Relaxed structures: I-42d CuAlS2(110) on C2221 Y3TaO7(100)

2 cells of CuAlS2(110) on 1 of Y3TaO7(100), with [1-10] along [001]; the film is strained by +0.2% and −0.5% in the plane and +0.1% along its normal. The learned potential PET-MAD placed the film on the substrate, for up to three pairs of terminations. DFT then relaxed up to 6 Å on each side of the interface, with the rest of the substrate held and the rest of the film rigid, and the same atoms of each slab alone.

The interface (20 Al, 20 Cu, 70 O, 40 S, 10 Ta and 30 Y atoms), relaxed in r2SCAN+rVV10:
190
Lattice="7.4245 0 0 0 10.4666 0 0 0 51.2" pbc="T T F"
O 3.774 9.032 6.721
Y 2.032 7.79 6.964
O 0.135 6.504 7.148
Y 5.387 7.5 7.078
O 3.511 6.337 7.217
O 4.539 3.683 7.727
O 1.843 4.64 8.62
O 5.846 8.801 8.595
Y 3.717 10.335 8.641
O 1.893 1.14 8.733
Ta 3.817 4.973 8.665
O 1.731 8.833 8.736
Ta 0.07 5.366 8.82
O 5.585 5.987 8.78
O 5.502 1.006 9.021
Y 7.42 10.43 9.145
O 7.055 3.767 9.705
Y 1.805 2.714 10.251
O 3.789 3.909 10.329
O 0.275 6.437 10.3
O 3.564 6.517 10.3
Y 5.551 7.633 10.511
Y 5.457 2.421 10.652
Y 1.97 7.976 10.782
O 3.978 9.224 10.929
O 0.203 1.313 10.989
O 7.219 9.139 11.002
O 3.346 1.372 11.198
Y 3.68 5.197 12.255
Ta 0 0 12.486
Ta 3.712 0 12.471
O 5.568 0.704 12.479
O 5.568 3.781 12.479
O 1.856 3.882 12.479
O 5.568 6.585 12.479
O 1.856 6.686 12.479
O 1.856 9.762 12.479
Y 0 5.233 12.674
O 0.308 1.335 13.851
O 7.117 9.132 13.851
O 3.524 1.288 14.002
O 3.9 9.179 14.002
Y 5.622 2.433 14.214
Y 1.802 8.034 14.214
Y 1.91 2.801 14.47
Y 5.515 7.666 14.47
O 7.236 3.945 14.681
O 0.188 6.521 14.681
O 4.02 3.898 14.832
O 3.405 6.568 14.832
Y 3.712 0 16.009
O 5.568 1.351 16.204
O 1.856 1.453 16.204
O 1.856 4.529 16.204
Ta 0 5.233 16.212
Ta 3.712 5.233 16.197
O 5.568 5.938 16.204
O 5.568 9.014 16.204
O 1.856 9.116 16.204
Y 0 0 16.399
O 7.117 3.898 17.577
O 0.308 6.568 17.577
O 3.9 3.945 17.728
O 3.524 6.521 17.728
Y 1.802 2.801 17.939
Y 5.622 7.666 17.939
Y 5.515 2.433 18.195
Y 1.91 8.034 18.195
O 0.188 1.288 18.406
O 7.236 9.179 18.406
O 3.405 1.335 18.558
O 4.02 9.132 18.558
Y 3.712 5.233 19.735
Ta 0.016 0.03 19.931
O 5.574 0.649 19.94
O 5.601 6.584 19.906
O 1.835 6.667 19.889
O 1.848 9.718 19.935
Ta 3.699 10.46 19.912
O 1.911 3.843 20.025
O 5.518 3.769 19.99
Y 0.036 5.184 20.173
O 0.37 1.379 21.209
O 3.507 1.289 21.423
O 3.929 9.133 21.414
O 7.187 9.216 21.482
Y 1.769 7.961 21.633
Y 5.636 2.374 21.723
Y 5.611 7.636 21.878
O 3.481 6.392 21.981
O 0.17 6.453 22.048
Y 1.925 2.719 22.169
O 7.269 3.841 22.215
O 4.098 3.686 22.749
Y 3.736 10.43 23.321
O 5.671 1.018 23.382
Ta 3.663 5.361 23.496
O 1.813 1.138 23.65
O 5.564 5.907 23.579
O 1.889 4.631 23.717
O 1.99 8.87 23.685
Y 0.02 10.334 23.657
Ta 7.387 5.034 23.752
O 5.38 8.807 23.79
O 0.282 6.684 24.777
O 3.561 6.576 25.025
O 6.886 4.055 25.197
Y 5.727 7.451 25.308
Y 1.818 7.848 25.562
O 7.341 9.077 25.862
S 5.272 0.773 26.964
Cu 7.042 4.238 27.123
S 1.61 0.747 27.303
Al 7.095 10.041 27.29
S 1.404 5.742 27.396
S 5.263 5.832 27.618
Cu 3.584 10.149 27.802
Al 3.264 5.027 28.152
Cu 5.275 1.696 29.029
S 7.173 8.596 29.134
Al 1.526 1.927 29.183
S 7.081 3.187 29.175
Cu 1.583 7.13 29.172
S 3.442 3.138 29.27
Al 5.382 7.279 29.333
S 3.443 8.481 29.277
Al 7.097 4.508 31.033
Cu 3.405 4.586 31.037
S 5.222 0.649 31.107
S 1.542 0.666 31.077
S 1.494 5.867 31.126
S 5.3 5.891 31.116
Al 3.373 9.834 31.11
Cu 7.102 9.806 31.077
S 7.079 3.266 32.932
S 3.367 8.499 32.932
Cu 1.536 1.959 32.965
Al 5.239 1.961 32.957
S 3.409 3.282 32.981
Al 1.527 7.195 32.957
Cu 5.249 7.192 32.965
S 7.122 8.516 32.981
S 5.265 0.665 34.806
Al 3.383 4.578 34.83
Cu 7.105 4.575 34.819
S 1.553 5.898 34.806
Cu 3.393 9.808 34.819
Al 7.096 9.811 34.83
S 1.51 0.65 34.855
S 5.223 5.883 34.855
Al 1.527 1.961 36.692
Cu 5.249 1.959 36.7
S 3.367 3.266 36.666
S 7.122 3.282 36.715
Cu 1.536 7.192 36.7
Al 5.239 7.195 36.692
S 3.409 8.516 36.715
S 7.079 8.499 36.666
S 1.553 0.665 38.541
S 5.265 5.898 38.541
S 5.223 0.65 38.589
Cu 3.393 4.575 38.553
Al 7.096 4.578 38.564
S 1.51 5.883 38.589
Al 3.383 9.811 38.564
Cu 7.105 9.808 38.553
Al 5.221 1.943 40.432
S 7.07 3.25 40.407
S 3.409 3.286 40.432
Al 1.508 7.176 40.432
S 3.358 8.483 40.407
S 7.122 8.519 40.432
Cu 1.543 1.959 40.479
Cu 5.255 7.192 40.479
S 5.232 0.581 42.229
S 1.52 5.814 42.229
S 1.607 0.59 42.32
Al 3.43 4.598 42.3
S 5.319 5.823 42.32
Al 7.143 9.831 42.3
Cu 7.178 4.275 42.484
Cu 3.465 9.509 42.484
Cu 5.318 2.33 43.594
Al 1.397 2.42 43.58
Cu 1.606 7.563 43.594
Al 5.109 7.653 43.58
S 3.348 3.322 44.129
S 7.06 8.555 44.129
S 7.084 3.267 44.51
S 3.372 8.501 44.51

The strained slab of I-42d CuAlS2(110) alone (20 Al, 20 Cu and 40 S atoms), relaxed in r2SCAN+rVV10:
80
Lattice="7.4245 0 0 0 10.4666 0 0 0 30.72" pbc="T T F"
S 5.223 0.688 6.598
S 1.511 5.921 6.598
S 1.494 0.722 6.965
S 5.207 5.955 6.965
Al 3.252 5.049 7.513
Cu 7.178 4.953 7.491
Cu 3.466 10.187 7.491
Al 6.964 10.283 7.513
Cu 5.307 1.708 8.623
Cu 1.595 6.941 8.623
Al 1.574 1.989 8.805
S 3.457 3.227 8.792
Al 5.286 7.222 8.805
S 7.17 8.46 8.791
S 7.094 3.219 8.884
S 3.382 8.452 8.884
Cu 3.407 4.586 10.647
Cu 7.119 9.819 10.647
S 1.561 0.688 10.677
S 5.217 0.654 10.707
Al 7.085 4.576 10.689
S 1.505 5.888 10.707
S 5.273 5.921 10.677
Al 3.372 9.809 10.689
S 7.083 3.279 12.531
S 3.37 8.513 12.531
Cu 1.54 1.972 12.564
Al 5.243 1.974 12.556
S 3.413 3.295 12.58
Al 1.53 7.208 12.556
Cu 5.252 7.205 12.564
S 7.125 8.529 12.58
S 5.269 0.678 14.405
Al 3.387 4.591 14.429
Cu 7.109 4.588 14.418
S 1.556 5.912 14.405
Cu 3.396 9.821 14.418
Al 7.099 9.824 14.429
S 1.514 0.663 14.454
S 5.226 5.897 14.454
Al 1.53 1.974 16.291
Cu 5.252 1.972 16.299
S 3.37 3.279 16.265
S 7.125 3.295 16.315
Cu 1.54 7.205 16.299
Al 5.243 7.208 16.291
S 3.413 8.529 16.315
S 7.083 8.513 16.265
S 1.556 0.678 18.14
S 5.269 5.912 18.14
S 5.226 0.663 18.189
Cu 3.396 4.588 18.152
Al 7.099 4.591 18.163
S 1.514 5.897 18.189
Al 3.387 9.824 18.163
Cu 7.109 9.821 18.152
Al 5.224 1.956 20.032
S 3.413 3.299 20.032
S 7.074 3.263 20.006
Al 1.512 7.19 20.032
S 3.362 8.496 20.006
S 7.125 8.533 20.032
Cu 1.547 1.972 20.078
Cu 5.259 7.205 20.078
S 5.235 0.594 21.828
S 1.523 5.827 21.828
S 1.61 0.603 21.919
Al 3.434 4.611 21.899
S 5.322 5.836 21.919
Al 7.146 9.844 21.899
Cu 7.181 4.288 22.083
Cu 3.469 9.522 22.083
Cu 5.321 2.343 23.194
Al 1.4 2.433 23.179
Cu 1.609 7.576 23.194
Al 5.112 7.667 23.179
S 3.351 3.335 23.728
S 7.063 8.569 23.728
S 7.087 3.28 24.109
S 3.375 8.514 24.109

The interface (20 Al, 20 Cu, 70 O, 40 S, 10 Ta and 30 Y atoms), relaxed in r2SCAN+rVV10:
190
Lattice="7.4245 0 0 0 10.4666 0 0 0 50.4" pbc="T T F"
O 0.413 5.611 6.561
Y 1.815 3.129 6.773
O 3.755 4.042 6.851
Y 1.049 7.57 7.16
O 2.961 6.764 7.314
O 7.152 3.184 7.556
O 2.068 1.515 8.07
O 5.766 9.066 8.175
Ta 7.239 4.912 8.253
Ta 3.649 5.288 8.255
O 5.527 5.796 8.336
O 1.768 9.242 8.395
O 1.812 4.465 8.503
Y 3.767 0.017 8.67
Y 7.32 0.109 8.722
O 5.461 1.238 8.658
O 0.408 6.809 9.089
Y 5.638 7.654 9.837
O 3.895 3.985 9.872
O 3.587 6.558 9.947
Y 1.843 2.89 10.139
O 7.234 4.229 10.114
Y 5.589 2.62 10.297
Y 1.926 7.981 10.339
O 0.251 1.337 10.584
O 4.019 9.2 10.596
O 7.191 9.176 10.601
O 3.355 1.291 10.689
Y 3.76 5.263 11.86
Ta 0 0 12.104
Ta 3.712 0 12.089
O 5.568 0.704 12.097
O 5.568 3.781 12.097
O 1.856 3.882 12.097
O 5.568 6.585 12.097
O 1.856 6.686 12.097
O 1.856 9.762 12.097
Y 0 5.233 12.291
O 0.308 1.335 13.469
O 7.117 9.132 13.469
O 3.524 1.288 13.62
O 3.9 9.179 13.62
Y 5.622 2.433 13.832
Y 1.802 8.034 13.832
Y 1.91 2.801 14.087
Y 5.515 7.666 14.087
O 7.236 3.945 14.299
O 0.188 6.521 14.299
O 4.02 3.898 14.45
O 3.405 6.568 14.45
Y 3.712 0 15.627
O 5.568 1.351 15.822
O 1.856 1.453 15.822
O 1.856 4.529 15.822
Ta 0 5.233 15.83
Ta 3.712 5.233 15.815
O 5.568 5.938 15.822
O 5.568 9.014 15.822
O 1.856 9.116 15.822
Y 0 0 16.017
O 7.117 3.898 17.195
O 0.308 6.568 17.195
O 3.9 3.945 17.346
O 3.524 6.521 17.346
Y 1.802 2.801 17.557
Y 5.622 7.666 17.557
Y 5.515 2.433 17.813
Y 1.91 8.034 17.813
O 0.188 1.288 18.024
O 7.236 9.179 18.024
O 3.405 1.335 18.176
O 4.02 9.132 18.176
Y 3.712 5.233 19.353
Ta 0.006 0.007 19.521
Ta 3.718 0.014 19.538
O 5.579 0.713 19.548
O 1.84 6.637 19.486
O 5.59 6.587 19.536
O 1.878 3.827 19.574
O 5.55 3.751 19.551
O 1.853 9.758 19.556
Y 0.019 5.193 19.734
O 0.285 1.289 20.991
O 3.974 9.187 21.046
O 7.102 9.194 20.968
O 3.492 1.292 21.063
Y 1.838 7.959 21.241
Y 5.638 2.47 21.31
Y 5.555 7.658 21.531
Y 1.865 2.819 21.719
O 7.264 3.983 21.655
O 0.174 6.549 21.721
O 3.504 6.533 21.708
O 3.997 3.863 21.868
O 1.831 9.133 23.013
Y 0.122 10.439 22.969
Y 3.579 10.452 22.964
Ta 3.724 5.25 23.114
O 1.871 4.796 23.166
O 5.554 6.003 23.18
O 1.821 1.329 23.306
Ta 0.018 5.285 23.296
O 5.558 1.289 23.351
O 5.55 8.905 23.49
O 6.965 3.732 24.22
O 3.985 3.824 24.599
O 0.091 6.501 24.793
O 3.632 6.359 24.873
Y 5.569 7.461 25.024
Y 5.594 2.563 25.145
Al 3.644 4.972 25.962
S 1.954 9.804 26.23
S 1.678 4.332 26.705
Cu 0.147 5.997 26.78
S 5.764 9.882 26.764
S 5.605 4.731 26.955
Cu 3.669 0.281 27.205
Al 0.384 0.106 27.514
S 3.716 7.273 28.334
Cu 1.971 8.773 28.329
S 0.059 2.01 28.609
S 3.767 1.991 28.64
Al 1.918 3.331 28.622
S 0.075 7.36 28.574
Cu 5.591 3.336 28.705
Al 5.497 8.472 28.656
Cu 3.815 6.099 30.282
S 1.96 4.671 30.438
Al 0.121 5.984 30.413
S 5.629 9.853 30.449
Cu 0.08 0.677 30.466
Al 3.809 0.7 30.491
S 5.676 4.707 30.521
S 1.976 9.858 30.45
S 0.071 2.018 32.34
S 3.825 2.034 32.291
Cu 1.944 3.342 32.324
Al 5.665 3.339 32.316
S 0.113 7.268 32.291
S 3.783 7.252 32.34
Al 1.953 8.572 32.316
Cu 5.656 8.575 32.324
Al 0.097 0.723 34.189
Cu 3.8 0.726 34.178
S 5.639 4.635 34.165
S 1.97 4.65 34.214
Cu 0.087 5.959 34.178
Al 3.809 5.956 34.189
S 1.927 9.869 34.165
S 5.682 9.884 34.214
S 0.113 2.034 36.025
S 3.825 7.268 36.025
S 3.783 2.018 36.075
Al 1.953 3.339 36.051
Cu 5.656 3.342 36.059
S 0.071 7.252 36.075
Cu 1.944 8.575 36.059
Al 5.665 8.572 36.051
Cu 0.087 0.726 37.912
Al 3.809 0.723 37.923
S 1.927 4.635 37.9
S 5.682 4.65 37.949
Al 0.097 5.956 37.923
Cu 3.8 5.959 37.912
S 1.97 9.884 37.949
S 5.639 9.869 37.9
S 0.071 2.014 39.791
S 3.834 2.051 39.766
Cu 1.937 3.341 39.838
Al 5.684 3.357 39.792
S 3.783 7.248 39.791
S 0.122 7.284 39.766
Al 1.972 8.591 39.792
Cu 5.649 8.575 39.838
S 5.673 4.72 41.588
S 1.96 9.953 41.588
Al 0.05 0.703 41.659
S 1.874 4.711 41.679
Al 3.762 5.936 41.659
S 5.586 9.944 41.679
Cu 3.727 1.025 41.843
Cu 0.015 6.259 41.843
Al 2.083 2.88 42.939
Al 5.796 8.114 42.939
Cu 5.587 2.971 42.954
Cu 1.875 8.204 42.954
S 0.133 1.978 43.488
S 3.845 7.212 43.488
S 3.821 2.033 43.869
S 0.108 7.266 43.869
